Relaxed structures: amorphous Sb38Ag6Se36Te20

A learned potential made each cell by melting and quenching, and DFT then relaxed it at 0 K.

A cell of the glass, with its volume free (6 Ag, 38 Sb, 36 Se and 20 Te atoms), relaxed in r2SCAN+rVV10:
100
Lattice="14.6567 0 0 0 14.6567 0 0 0 14.6567" pbc="T T T"
Te 10.645 10.874 0.444
Se 3.335 9.828 0.751
Te 11.285 3.319 1.07
Sb 9.949 8.209 1.07
Sb 14.162 3.778 1.158
Sb 12.766 7.241 1.17
Sb 3.404 12.395 1.209
Se 5.949 12.867 1.285
Te 6.921 4.661 1.744
Se 6.643 8.541 1.935
Sb 4.636 6.659 2.085
Sb 5.21 2.268 2.174
Te 2.921 3.992 2.243
Te 11.615 14.183 2.154
Sb 0.326 14.648 2.344
Sb 1.306 9.57 2.369
Se 2.852 0.292 3.323
Se 14.372 2.254 3.408
Sb 6.125 11.247 3.399
Se 8.747 11.437 3.409
Se 1.965 7.331 3.542
Sb 11.232 1.991 3.56
Se 8.646 1.506 3.788
Se 12.87 10.524 3.813
Se 10.472 5 4.134
Sb 7.582 7.661 4.16
Se 5.335 6.304 4.602
Te 2.467 10.955 4.608
Sb 2.641 2.507 4.688
Sb 8.131 3.864 4.749
Sb 11.919 12.89 4.669
Se 5.307 2.398 4.772
Sb 10.907 9.033 4.775
Se 14.382 13.694 4.968
Se 5.834 13.138 5.311
Se 12.824 7.373 5.536
Sb 3.266 8.215 5.759
Se 6.791 9.37 5.958
Ag 14.623 10.819 5.95
Sb 8.368 11.585 6.165
Se 13.775 3.953 6.256
Sb 11.466 5.32 6.54
Se 2.746 5.628 6.563
Te 11.243 1.035 6.688
Se 10.643 10.37 6.916
Sb 4.581 11.555 6.989
Se 8.569 3.426 7.262
Sb 13.95 0.478 7.447
Sb 2.822 13.783 7.585
Se 9.283 7.42 7.691
Ag 13.976 8.29 7.654
Sb 0.512 5.542 7.808
Se 1.641 9.392 7.831
Sb 7.282 5.697 7.86
Te 4.99 0.854 8.07
Te 13.419 12.445 8.112
Te 9.562 13.939 8.181
Te 6.825 11.466 8.897
Sb 1.457 3.276 9.389
Te 5.22 8.362 9.364
Ag 7.048 14.104 9.468
Se 12.255 5.147 9.702
Sb 10.894 2.9 9.835
Te 4.08 4.331 9.755
Se 12.546 8.766 9.802
Sb 2.59 7.902 9.933
Sb 10.559 7.15 10.034
Te 7.428 2.066 10.344
Sb 0.568 11.178 10.299
Te 13.135 1.164 10.363
Sb 11.523 13.311 10.405
Sb 2.169 13.608 10.36
Te 7.898 5.127 10.524
Sb 4.59 1.751 10.914
Te 9.442 10.845 11.014
Se 0.405 4.07 11.565
Sb 4.331 12.053 11.667
Se 2.264 9.652 11.87
Ag 3.441 5.785 11.977
Sb 7.269 8.236 11.959
Se 6.386 13.867 12.051
Se 10.49 3.308 12.391
Sb 0.23 6.999 12.487
Te 13.585 12.166 12.484
Sb 11.855 9.866 12.679
Se 10.393 14.286 12.88
Sb 8.649 1.541 12.977
Sb 8.167 12.012 13.295
Se 5.486 6.809 13.37
Se 9.447 7.265 13.386
Ag 2.225 3.639 13.496
Se 6.354 10.122 13.499
Se 2.893 13.287 13.492
Se 4.773 2.895 13.585
Sb 6.743 4.553 13.553
Te 12.645 5.589 13.553
Ag 12.274 1.371 13.736
Se 2.013 6.286 14.181
Te 0.373 1.534 14.306
Se 14.06 8.995 14.392

A cell of the glass, with its volume free (6 Ag, 38 Sb, 36 Se and 20 Te atoms), relaxed in r2SCAN+rVV10:
100
Lattice="14.64 0 0 0 14.64 0 0 0 14.64" pbc="T T T"
Sb 4.497 1.731 0.229
Sb 1.747 4.574 0.164
Sb 13.09 11.198 0.293
Se 11.74 13.452 0.328
Ag 5.76 5.743 0.409
Sb 10.036 8.58 0.523
Se 7.756 9.999 0.566
Te 5.344 13.395 0.617
Sb 10.425 4.19 0.685
Te 13.392 7.519 0.897
Te 2.418 7.33 1.341
Sb 8.033 0.743 1.536
Se 6.535 2.839 1.511
Te 8.332 5.984 1.507
Sb 5.141 8.224 1.478
Sb 13.619 0.089 1.6
Se 0.553 12.668 1.707
Se 3.03 3.719 2.392
Sb 8.536 11.632 2.421
Se 10.118 2.216 2.482
Sb 11.88 5.753 2.657
Te 11.003 10.152 2.787
Sb 1.411 1.899 3.296
Se 13.334 3.699 3.345
Te 3.271 10.935 3.326
Te 3.626 0.215 3.628
Sb 0.88 9.158 3.558
Se 7.399 14.637 3.952
Ag 5.622 2.21 4.136
Sb 10.422 14.265 4.116
Te 5.834 7.707 4.171
Se 13.105 14.397 4.159
Ag 3.138 5.531 4.314
Ag 12.542 11.773 4.723
Sb 8.472 9.944 4.783
Sb 1.66 12.786 4.879
Se 9.784 5.385 5.005
Sb 8.579 3.059 5.053
Se 1.819 7.486 5.27
Se 5.251 4.437 5.487
Sb 14.495 4.656 5.536
Se 0.001 10.601 5.647
Sb 4.05 9.328 5.693
Se 1.375 2.518 5.796
Te 12.435 7.739 5.891
Se 10.349 1.321 6.123
Te 10.08 12.072 6.058
Sb 5.225 13.288 6.136
Te 6.452 10.747 6.721
Se 2.92 12.622 7.134
Ag 8.424 14.463 7.085
Sb 4.981 2.682 7.337
Se 12.795 3.754 7.347
Sb 10.754 6.022 7.406
Se 13.406 13.988 7.507
Se 8.851 8.025 7.718
Te 7.79 3.036 7.889
Se 1.256 5.828 8.131
Sb 13.982 8.624 8.095
Te 4.92 7.681 8.311
Se 6.173 14.289 8.262
Se 12.406 10.557 9.013
Sb 14.357 12.273 9.222
Sb 7.139 5.592 9.323
Se 0.868 2.019 9.405
Sb 12.994 1.02 9.463
Sb 4.318 10.201 9.545
Sb 14.092 4.66 9.57
Se 12.568 7.017 9.697
Se 8.307 11.184 9.871
Te 4.777 4.096 9.958
Sb 9.581 8.922 10.045
Te 9.189 0.453 10.067
Sb 2.871 6.614 10.162
Se 2.023 9.313 10.38
Te 3.071 13.477 11.072
Sb 11.045 4.104 11.193
Sb 10.132 12.575 11.159
Se 13.455 13.771 11.169
Sb 2.571 1.646 11.388
Se 7.496 7.8 11.357
Te 8.247 4.106 11.721
Sb 5.781 9.738 12.083
Se 0.781 5.737 12.155
Se 5.849 1.364 12.516
Sb 5.951 13.402 12.508
Sb 13.447 7.5 12.561
Se 4.436 7.564 12.637
Sb 9.036 1.194 12.799
Te 11.921 1.987 12.85
Se 0.072 11.284 12.811
Se 11.225 6.061 12.908
Te 11.21 10.071 12.962
Sb 2.132 8.745 13.331
Se 8.75 13.175 13.333
Ag 8.199 6.44 13.458
Se 4.07 4.279 13.671
Te 1.084 1.545 13.769
Sb 1.966 12.867 13.774
Se 3.619 10.753 14.096

A cell of the glass, with its volume free (6 Ag, 38 Sb, 36 Se and 20 Te atoms), relaxed in r2SCAN+rVV10:
100
Lattice="14.646 0 0 0 14.646 0 0 0 14.646" pbc="T T T"
Se 3.243 3.542 0.14
Sb 7.426 3.346 0.325
Sb 0.422 11.185 0.472
Te 12.139 11.115 0.742
Se 7.461 12.183 0.799
Sb 0.533 7.133 0.924
Te 11.198 0.787 1.002
Se 13.161 4.051 1.076
Sb 4.342 9.077 1.14
Sb 4.977 13.171 1.058
Se 2.521 0.433 1.521
Sb 14.511 0.639 1.702
Ag 8.794 14.311 1.733
Te 8.042 7.78 1.988
Sb 10.776 4.012 2.12
Te 6.561 1.411 2.178
Se 0.829 9.262 2.339
Ag 3.976 2.621 2.594
Ag 11.518 13.167 2.575
Sb 7.299 5.073 2.69
Te 4.585 5.591 3.009
Se 1.364 5.699 3.019
Se 12.476 7.368 3.09
Te 14.614 12.764 3.119
Sb 13.816 4.381 3.723
Ag 12.09 1.065 4.027
Se 14.596 1.841 4.093
Sb 10.376 6.339 4.139
Sb 12.655 9.766 4.137
Se 3.429 11 4.262
Sb 5.997 11.44 4.408
Sb 2.39 13.446 4.519
Sb 9.177 13.937 4.92
Sb 5.493 7.429 5.145
Se 3.627 2.125 5.189
Ag 1.042 7.207 5.207
Se 11.616 13.221 5.165
Te 9.692 2.066 5.261
Te 5.6 14.039 5.476
Sb 6.333 2.685 5.603
Se 10.505 9.337 5.63
Sb 2.875 4.5 6.096
Se 14.293 9.216 6.053
Se 0.294 4.649 6.31
Te 6.972 5.4 6.576
Te 11.438 5.435 6.626
Se 1.192 12.969 6.764
Te 3.336 7.615 6.918
Te 6.487 10.167 6.896
Sb 12.025 8.379 7.517
Se 8.757 13.753 7.531
Sb 3.717 10.616 7.606
Sb 10.81 0.791 7.801
Sb 2.502 0.233 8.037
Se 6.218 1.902 8.071
Te 5.002 13.28 8.142
Se 14.309 1.435 8.159
Se 12.482 11.266 8.234
Ag 9.274 5.279 8.48
Te 9.212 8.395 8.706
Te 2.807 3.674 8.86
Sb 0.853 5.749 9.239
Sb 5.676 4.183 9.298
Se 9.908 2.614 9.446
Sb 13.436 3.62 9.379
Sb 10.172 11.576 9.422
Se 0.645 9.224 9.494
Se 4.208 10.668 10.191
Se 12.421 6.599 10.422
Sb 6.766 9.761 10.426
Se 2.111 13.95 10.421
Se 10.858 14.018 10.376
Sb 14.222 0.017 10.456
Sb 8.394 0.539 10.491
Sb 13.777 10.994 10.649
Te 5.654 7.06 10.723
Te 7.999 5.511 11.194
Se 7.131 12.575 11.194
Sb 10.172 7.764 11.35
Te 5.237 2.315 11.479
Se 11.314 10.403 11.603
Se 1.582 5.995 11.737
Sb 2.022 8.589 11.733
Te 14.146 2.459 11.89
Se 10.629 4.007 12.72
Sb 12.839 5.411 12.753
Se 7.892 9.456 12.895
Se 14.515 9.367 13.034
Se 8.671 0.696 13.102
Sb 8.735 12.707 13.184
Sb 5.25 4.422 13.373
Se 14.553 13.721 13.446
Se 4.999 14.511 13.489
Sb 2.767 1.198 13.65
Sb 12.008 13.427 13.663
Te 11.636 7.563 14.212
Sb 6.463 7.7 14.219
Se 3.758 11.176 14.358
Se 2.951 7.305 14.456
Sb 9.643 5.575 14.597

A cell of the glass, with its volume free (6 Ag, 38 Sb, 36 Se and 20 Te atoms), relaxed in r2SCAN+rVV10:
100
Lattice="14.7313 0 0 0 14.7313 0 0 0 14.7313" pbc="T T T"
Sb 12.063 6.867 0.001
Sb 2.76 0.837 0.073
Se 9.755 10.196 0.324
Sb 13.866 0.11 0.542
Sb 10.081 12.76 0.482
Te 7.511 6.291 0.736
Se 4.892 14.009 0.669
Se 4.991 2.76 0.766
Se 8.183 1.214 1.304
Ag 8.685 3.869 1.415
Se 14.277 6.003 1.51
Se 2.386 7.676 1.515
Te 1.792 11.425 1.609
Sb 13.412 3.605 1.678
Sb 4.132 5.017 1.818
Te 5.789 9.887 1.79
Sb 14.249 9.88 2.256
Te 12.603 12.224 2.449
Sb 5.771 1.093 2.664
Te 1.83 3.752 3.093
Sb 6.462 7.435 3.097
Sb 3.247 9.533 3.104
Te 10.952 1.168 3.234
Sb 2.672 1.09 3.312
Sb 0.201 14.233 3.298
Sb 10.519 10.195 3.397
Se 8.851 12.209 3.449
Te 10.243 3.829 3.731
Se 5.806 3.718 4.07
Ag 14.476 6.314 4.158
Se 4.898 12.686 4.302
Se 8.514 8.31 4.433
Sb 6.823 10.693 4.73
Sb 13.294 1.439 4.752
Se 0.479 8.892 4.78
Se 11.915 7.079 4.881
Ag 9.744 14.028 5.202
Ag 8.217 3.472 5.581
Sb 2.897 5.691 5.787
Se 11.4 10.813 5.79
Te 2.91 0.976 6.132
Se 5.395 8.578 6.095
Te 7.425 0.666 6.199
Se 0.496 4.699 6.22
Sb 13.067 8.913 6.346
Se 12.283 14.301 6.317
Sb 4.822 3.556 6.481
Sb 5.068 13.823 6.573
Sb 10.408 6.097 6.81
Sb 3.168 9.336 7.14
Se 6.852 5.255 7.19
Te 8.068 11.504 7.255
Se 0.259 11.394 7.503
Se 9.974 2.716 7.746
Sb 0.536 13.947 7.943
Se 12.2 4.885 8.268
Sb 14.472 6.214 8.253
Te 3.036 6.794 8.389
Se 10.389 8.123 8.471
Sb 7.908 8.94 8.507
Sb 11.857 0.991 8.55
Ag 5.914 12.176 8.849
Se 10.019 13.89 8.803
Sb 12.73 11.59 8.863
Sb 8.055 1.49 9.067
Se 1.783 2.661 9.129
Sb 7.341 4.353 9.555
Te 4.382 10.028 9.637
Te 2.845 13.743 9.584
Se 13.681 13.745 10.088
Se 4.937 3.97 10.414
Sb 0.698 4.546 10.531
Te 13.456 9.522 10.546
Te 6.273 14.278 10.577
Se 13.493 2.827 10.925
Te 8.516 10.425 10.935
Sb 1.491 0.942 11.138
Sb 9.138 13.588 11.385
Sb 2.211 10.642 11.453
Se 5.978 7.278 11.703
Ag 6.058 11.538 11.726
Te 9.289 1.72 11.829
Sb 11.626 4.347 11.858
Se 1.885 8.159 12.219
Te 10.018 7.285 12.429
Se 3.617 1.618 12.494
Se 13.364 6.152 12.584
Sb 11.423 10.001 12.644
Sb 5.782 4.901 12.744
Te 11.74 13.105 12.88
Se 4.036 11.032 13.278
Sb 7.71 8.556 13.371
Se 3.41 5.338 13.841
Se 7.75 12.87 13.795
Sb 6.797 0.589 13.867
Sb 3.862 8.145 13.879
Se 1.02 13.719 13.874
Se 13.393 9.199 14.256
Se 0.072 2.46 14.501
Te 11.13 3.65 14.617

A cell of the glass, with its volume free (6 Ag, 38 Sb, 36 Se and 20 Te atoms), relaxed in r2SCAN+rVV10:
100
Lattice="14.6227 0 0 0 14.6227 0 0 0 14.6227" pbc="T T T"
Sb 12.331 0.821 0.092
Te 0.347 2.093 0.238
Sb 12.801 9.893 0.325
Se 4.802 1.021 0.436
Te 2.118 12.322 0.649
Te 3.868 4.808 0.672
Te 8.484 4.385 0.814
Ag 7.21 8.454 0.917
Se 9.669 7.787 1.195
Te 1.43 8.031 1.229
Se 7.305 11.753 1.381
Sb 13.905 12.332 1.417
Ag 2.324 0.388 1.513
Se 8.443 0.595 1.659
Sb 10.308 10.363 1.732
Sb 12.282 4.934 2.285
Sb 6.368 5.964 2.371
Te 0.122 3.517 2.632
Sb 13.321 8.466 2.801
Sb 5.227 11.211 2.944
Se 11.372 2.602 2.951
Sb 8.739 2.727 3.121
Te 11.26 13.196 3.111
Sb 2.413 6.284 3.315
Sb 8.07 13.363 3.467
Se 5.368 13.761 3.544
Se 4.532 7.751 3.553
Se 14.506 10.602 3.747
Te 5.328 3.684 3.787
Sb 0.015 0.342 4.045
Se 2.435 1.02 4.133
Se 11.013 9.248 4.156
Se 8.258 6.257 4.287
Se 6.96 10.02 4.607
Se 1.024 7.674 5.114
Sb 12.354 11.515 5.149
Se 12.825 5.51 5.579
Se 3.57 11.282 5.593
Te 8.962 0.772 5.728
Se 1.669 4.068 5.745
Sb 7.196 4.501 5.822
Se 13.28 1.702 5.875
Se 0.086 13.114 6.031
Ag 4.755 13.74 6.139
Sb 4.873 9.059 6.221
Ag 11.113 7.605 6.393
Sb 10.912 3.921 6.485
Sb 7.232 12.005 6.655
Sb 1.328 10.364 6.918
Se 9.837 11.49 6.982
Sb 0.365 5.947 7.073
Sb 6.604 0.922 7.222
Sb 3.587 3.147 7.153
Se 5.404 5.93 7.159
Te 13.113 9.13 7.601
Te 2.665 0.386 7.724
Se 9.566 5.871 7.686
Sb 14.209 0.5 7.939
Se 2.614 8.332 8.14
Sb 10.237 13.727 8.278
Te 6.199 10.223 8.554
Se 11.705 3.034 8.776
Se 7.57 13.707 8.874
Te 14.356 3.4 9.102
Se 1.759 11.78 9.108
Sb 6.823 5.968 9.354
Sb 6.308 3.012 9.735
Te 2.705 3.92 9.727
Ag 10.793 5.389 10.036
Te 9.747 8.739 9.951
Se 8.591 1.953 10.107
Sb 3.169 9.865 10.193
Sb 12.493 9.365 10.311
Sb 3.358 0.98 10.558
Se 12.946 6.751 10.58
Se 10.935 12.577 10.581
Se 4.729 6.825 10.861
Sb 8.751 11.248 10.935
Se 3.902 12.899 11.637
Te 0.825 0.638 11.701
Ag 13.801 3.209 11.863
Sb 9.708 3.532 11.889
Sb 6.414 8.565 11.91
Te 11.596 1.411 12.01
Te 1.124 9.241 12.13
Se 5.999 3.734 12.412
Se 1.062 5.148 12.55
Sb 1.387 12.528 12.543
Se 7.466 13.919 12.58
Se 7.907 6.578 12.742
Sb 13.818 6.813 13.09
Sb 10.084 7.999 13.091
Sb 3.739 2.689 13.408
Se 8.99 10.366 13.409
Sb 2.88 7.026 13.532
Se 13.048 13.218 13.588
Sb 7.757 2.175 13.679
Sb 5.489 13.182 13.893
Te 12.011 4.738 14.062
Te 4.982 9.247 14.236

A cell of the glass, with its volume free (6 Ag, 38 Sb, 36 Se and 20 Te atoms), relaxed in r2SCAN+rVV10:
100
Lattice="14.6964 0 0 0 14.6964 0 0 0 14.6964" pbc="T T T"
Se 0.55 0.488 0.007
Se 14.415 4.582 0.234
Se 2.725 12.17 0.229
Te 14.406 8.872 0.326
Sb 14.271 12.745 0.274
Sb 8.834 12.365 0.544
Sb 7.121 7.988 0.623
Sb 6.557 4.204 0.797
Ag 12.398 6.147 0.812
Se 6.222 12.215 0.835
Sb 3.775 3.125 1.243
Se 10.151 4.531 1.164
Se 4.326 0.59 1.341
Se 12.056 13.725 1.335
Te 9.618 8.624 1.74
Sb 5.402 9.982 1.928
Te 2.908 6.751 2.025
Sb 1.609 9.898 2.18
Sb 10.528 2.443 2.641
Se 6.544 6.2 2.606
Sb 0.65 3.935 2.657
Se 0.15 12.085 2.806
Te 9.088 13.283 3.192
Te 7.683 2.079 3.273
Sb 9.607 6.157 3.37
Te 12.331 7.242 3.41
Te 14.114 1.543 3.547
Sb 11.801 12.315 3.525
Ag 8.953 10.542 3.56
Sb 1.023 7.726 4.091
Se 3.452 11.902 4.117
Sb 2.091 14.241 4.11
Sb 4.509 3.2 4.317
Se 6.472 10.025 4.33
Sb 13.569 5.047 4.727
Sb 5.817 12.554 4.826
Te 10.983 3.751 5.112
Sb 7.198 4.05 5.192
Se 12.158 14.054 5.49
Te 2.589 4.71 5.62
Ag 0.668 2.564 5.722
Se 13.976 9.724 5.672
Se 2.913 8.438 5.789
Sb 10.359 9.677 5.824
Te 4.151 0.862 5.856
Te 8.424 7.617 6.002
Se 0.892 13.49 6.299
Te 8.535 0.066 6.479
Sb 1.41 10.081 7.158
Ag 3.106 12.703 7.309
Se 5.549 11.977 7.424
Se 9.349 11.4 7.496
Te 7.779 2.546 7.632
Te 12.207 6.378 7.558
Sb 12.495 9.213 7.811
Sb 11.083 13.355 7.804
Sb 4.852 6.556 7.962
Sb 9.303 5.898 8.193
Sb 3.585 3.058 8.267
Sb 6.4 14.448 8.383
Te 0.791 2.558 8.519
Se 13.52 12.145 8.573
Sb 0.398 5.971 8.665
Ag 1.245 14.453 8.74
Se 0.473 8.627 9.188
Te 5.446 9.058 9.186
Te 12.381 1.667 9.358
Te 6.734 5.008 9.444
Se 9.167 8.07 9.675
Te 3.002 5.627 9.945
Se 4.333 1.426 10.266
Sb 2.926 11.358 10.254
Te 8.177 13.841 10.514
Sb 11.996 6.787 10.789
Se 10.165 4.831 10.884
Se 11.356 10.265 10.897
Ag 1.788 1.602 11.077
Se 14.286 5.47 11.085
Sb 13.672 11.566 11.111
Se 1.48 13.368 11.11
Sb 10.44 2.27 11.323
Se 5.431 8.002 11.495
Se 5.055 11.937 11.67
Sb 13.781 0.998 11.845
Sb 7.939 7.212 11.84
Sb 4.896 3.81 11.87
Se 2.166 9.541 11.968
Se 12.369 13.526 12.268
Sb 6.654 0.168 12.708
Se 7.168 2.713 12.69
Se 8.315 9.694 12.877
Se 12.142 2.402 13.284
Se 2.832 2.974 13.325
Se 11.195 7.132 13.36
Sb 10.881 9.733 13.395
Sb 4.071 10.404 13.507
Se 5.286 5.765 13.751
Sb 2.994 14.585 13.832
Se 8.723 0.11 14.298
Sb 1.341 6.604 14.382
